Relaxed crystal structures

CsAgTeBr (P4/nmm), relaxed in r2SCAN+rVV10:
{"group": "P4/nmm", "origin": 2, "cell": {"a": 5.183, "c": 10.616}, "sites": [["Cs", "2c", 0.25, 0.25, 0.3059], ["Ag", "2c", 0.25, 0.25, 0.8969], ["Te", "2a", 0.75, 0.25, 0], ["Br", "2c", 0.25, 0.25, 0.6409]]}

CsAgBrCl (P4/nmm), relaxed in r2SCAN+rVV10:
{"group": "P4/nmm", "origin": 2, "cell": {"a": 5.065, "c": 9.97}, "sites": [["Cs", "2c", 0.25, 0.25, 0.2811], ["Ag", "2c", 0.25, 0.25, 0.9019], ["Cl", "2a", 0.75, 0.25, 0], ["Br", "2c", 0.25, 0.25, 0.6396]]}

CsCuBr2 (P4/nmm), relaxed in r2SCAN+rVV10:
{"group": "P4/nmm", "origin": 2, "cell": {"a": 5.029, "c": 9.695}, "sites": [["Cs", "2c", 0.25, 0.25, 0.2888], ["Cu", "2c", 0.25, 0.25, 0.9068], ["Br", "2a", 0.75, 0.25, 0], ["Br", "2c", 0.25, 0.25, 0.6596]]}

CsLiBrCl (P4/nmm), relaxed in r2SCAN+rVV10:
{"group": "P4/nmm", "origin": 2, "cell": {"a": 4.961, "c": 9.644}, "sites": [["Cs", "2c", 0.25, 0.25, 0.2924], ["Li", "2c", 0.25, 0.25, 0.9238], ["Cl", "2a", 0.75, 0.25, 0], ["Br", "2c", 0.25, 0.25, 0.6638]]}

CsLiBrCl (P4/nmm), relaxed in r2SCAN+rVV10:
{"group": "P4/nmm", "origin": 2, "cell": {"a": 5.058, "c": 9.487}, "sites": [["Cs", "2c", 0.25, 0.25, 0.3056], ["Li", "2c", 0.25, 0.25, 0.9085], ["Br", "2a", 0.75, 0.25, 0], ["Cl", "2c", 0.25, 0.25, 0.6657]]}
